Relaxed structures from a DFT study of the aqueous equilibrium [MoO2(OH)2(H2O)] + C9H7NO ⇌ [MoO2(C9H6NO)(OH)(H2O)] + H2O; ligand, in any protonation state: 8-hydroxyquinolinate

They can include metastable forms and fragments. Learned potentials proposed many of the starting structures.

A dissolved species (9 C, 9 H, 1 Mo, 1 N and 5 O atoms, singlet), relaxed in B3LYP-D4 in a continuum of water:
25
pbc="F F F"
Mo 1.298 0.508 2.259
O 2.092 -0.019 0.5
C 1.372 -0.457 -0.539
C 1.904 -0.868 -1.75
C 1.034 -1.309 -2.78
C -0.34 -1.339 -2.619
C -0.911 -0.918 -1.388
C -2.298 -0.892 -1.088
C -2.723 -0.454 0.152
C -1.774 -0.032 1.109
N -0.473 -0.052 0.856
C -0.036 -0.482 -0.358
H 2.985 -0.853 -1.903
H 1.472 -1.633 -3.727
H -0.996 -1.681 -3.423
H -3.017 -1.218 -1.844
H -3.783 -0.422 0.408
H -2.08 0.329 2.092
O -0.105 1.304 3.292
O 1.332 -0.995 3.061
O 2.707 1.362 2.737
O 0.849 2.533 1.01
H -0.34 2.217 3.058
H 1.647 2.888 0.585
H 0.183 2.483 0.304

A dissolved species (9 C, 7 H, 1 Mo, 1 N and 4 O atoms, singlet), relaxed in B3LYP-D4 in a continuum of water:
22
pbc="F F F"
Mo 2.746 -1.929 -1.304
O 1.515 -1.569 0.15
C 0.234 -1.167 0.238
C -0.826 -2.056 0.295
C -2.156 -1.591 0.419
C -2.44 -0.242 0.486
C -1.382 0.701 0.428
C -1.58 2.104 0.486
C -0.507 2.975 0.422
C 0.787 2.454 0.3
N 0.974 1.137 0.247
C -0.045 0.226 0.305
H -0.615 -3.126 0.24
H -2.966 -2.323 0.462
H -3.465 0.12 0.581
H -2.599 2.487 0.581
H -0.643 4.056 0.464
H 1.681 3.076 0.243
O 1.924 -2.726 -2.603
O 4.02 -2.943 -0.706
O 3.418 -0.441 -1.889
H 1.928 0.777 0.155

A dissolved species (9 C, 7 H, 1 Mo, 1 N and 4 O atoms, singlet), relaxed in B3LYP-D4 in a continuum of water:
22
pbc="F F F"
Mo -1.413 -2.308 -0.652
O -0.855 -0.769 -1.812
C -0.161 0.281 -1.342
C 0.241 1.377 -2.082
C 0.969 2.416 -1.441
C 1.293 2.37 -0.097
C 0.892 1.25 0.683
C 1.15 1.063 2.064
C 0.699 -0.082 2.698
C -0.013 -1.056 1.969
N -0.267 -0.9 0.674
C 0.167 0.218 0.035
H -0.001 1.441 -3.144
H 1.278 3.276 -2.039
H 1.852 3.178 0.377
H 1.704 1.825 2.616
H 0.885 -0.25 3.76
H -0.379 -1.967 2.445
O -0.4 -3.563 -0.101
O -2.749 -2.146 0.394
O -2.116 -3.075 -2.244
H -2.775 -2.58 -2.761

A dissolved species (9 C, 9 H, 1 Mo, 1 N and 5 O atoms, singlet), relaxed in B3LYP-D4 in a continuum of water:
25
pbc="F F F"
Mo -1.974 -2.282 0.923
O -1.299 -0.976 -0.413
C -0.853 0.273 -0.23
C -1.682 1.384 -0.191
C -1.149 2.685 -0.032
C 0.21 2.896 0.093
C 1.094 1.787 0.065
C 2.501 1.9 0.193
C 3.309 0.776 0.165
C 2.719 -0.485 0.008
N 1.398 -0.59 -0.114
C 0.549 0.481 -0.095
H -2.76 1.235 -0.287
H -1.836 3.534 -0.009
H 0.623 3.898 0.215
H 2.94 2.893 0.315
H 4.392 0.847 0.263
H 3.289 -1.414 -0.022
O -1.773 -1.256 2.303
O -2.1 -3.393 -1.328
O -3.663 -2.693 0.885
O -0.985 -3.679 1.228
H 0.978 -1.517 -0.228
H -2.687 -2.91 -1.931
H -1.239 -3.392 -1.775

A dissolved species with 12 outer waters (9 C, 33 H, 1 Mo, 1 N and 17 O atoms, singlet), relaxed in B3LYP-D4 in a continuum of water:
61
pbc="F F F"
Mo 0.181 -0.27 1.153
O 1.318 -0.661 -0.48
C 0.801 -1.054 -1.65
C 1.547 -1.308 -2.789
C 0.89 -1.729 -3.975
C -0.484 -1.887 -4.037
C -1.273 -1.617 -2.886
C -2.686 -1.724 -2.819
C -3.339 -1.429 -1.636
C -2.591 -1.021 -0.508
N -1.272 -0.919 -0.547
C -0.612 -1.206 -1.699
H 2.631 -1.192 -2.766
H 1.497 -1.933 -4.86
H -0.973 -2.21 -4.957
H -3.244 -2.037 -3.704
H -4.424 -1.501 -1.556
H -3.08 -0.772 0.435
O -1.377 0.415 1.956
O 0.154 -1.839 1.82
O 1.47 0.562 1.945
O -0.125 1.647 -0.189
H -1.63 1.375 1.832
H 0.699 2.148 -0.41
H -0.741 2.288 0.238
O -1.835 2.975 1.43
H -2.737 3.347 1.293
H -1.326 3.602 2.003
O -3.094 -2.56 2.865
H -3.956 -2.93 3.102
H -2.584 -3.327 2.508
O -0.167 4.488 2.961
H -0.121 5.428 2.731
H 0.682 4.098 2.631
O 5.147 0.674 1.616
H 5.057 1.548 2.072
H 6.097 0.568 1.458
O 2.204 2.971 -0.706
H 2.324 3.521 -1.494
H 2.846 2.209 -0.783
O 4.696 3.073 2.877
H 3.761 3.219 2.586
H 5.197 3.809 2.493
O -1.861 -4.648 -0.862
H -1.019 -4.619 -1.377
H -2.392 -3.911 -1.196
O -1.604 -4.66 1.852
H -1.683 -4.656 0.865
H -1.958 -5.519 2.128
O 3.699 0.754 -0.727
H 4.215 0.709 0.114
H 2.924 0.165 -0.595
O 2.092 3.242 2.032
H 2.159 3.371 1.059
H 1.859 2.286 2.098
O 0.526 -4.682 -2.246
H 0.563 -3.954 -2.889
H 0.57 -5.486 -2.787
O -4.393 3.889 1.007
H -4.473 4.467 0.232
H -4.754 4.413 1.739

A dissolved species with 12 outer waters (9 C, 33 H, 1 Mo, 1 N and 17 O atoms, singlet), relaxed in B3LYP-D4 in a continuum of water:
61
pbc="F F F"
Mo 1.377 -0.58 0.93
O 2.372 -1.399 -0.618
C 1.76 -1.988 -1.648
C 2.412 -2.546 -2.736
C 1.655 -3.161 -3.766
C 0.273 -3.221 -3.725
C -0.421 -2.651 -2.624
C -1.831 -2.643 -2.455
C -2.384 -2.055 -1.334
C -1.54 -1.465 -0.367
N -0.224 -1.46 -0.502
C 0.34 -2.036 -1.596
H 3.502 -2.516 -2.79
H 2.188 -3.599 -4.613
H -0.295 -3.699 -4.525
H -2.465 -3.104 -3.217
H -3.463 -2.034 -1.177
H -1.945 -0.991 0.525
O -0.053 0.333 1.713
O 1.267 -2.002 1.902
O 2.774 0.298 1.446
O 1.047 0.983 -0.731
H -0.161 1.325 1.647
H 1.744 1.677 -0.87
H 0.169 1.433 -0.765
O -1.444 -2.284 3.003
H -0.54 -2.195 2.642
H -1.834 -3.009 2.49
O 3.305 4.116 -3.477
H 2.888 4.992 -3.465
H 2.871 3.652 -4.211
O -1.366 2.266 -0.774
H -1.635 2.745 -1.571
H -2.188 1.836 -0.416
O 0.599 -4.575 0.844
H 0.826 -3.685 1.178
H 0.299 -4.423 -0.064
O -1.816 2.191 3.849
H -2.442 2.881 4.115
H -1.304 2.579 3.103
O -0.317 2.992 1.662
H 0.656 3.18 1.609
H -0.664 3.005 0.743
O 2.404 3.193 1.593
H 2.628 3.274 0.639
H 2.578 2.247 1.766
O 3.019 2.788 -1.072
H 3.801 2.199 -0.959
H 3.125 3.254 -1.934
O 4.894 0.918 -0.288
H 4.965 0.173 -0.904
H 4.222 0.63 0.367
O -3.072 -0.009 2.76
H -2.46 -0.779 2.815
H -2.604 0.745 3.195
O -3.585 1.123 0.303
H -3.394 0.685 1.17
H -4.246 1.801 0.506
O -5.492 -0.584 3.934
H -4.627 -0.369 3.507
H -6.15 -0.455 3.234
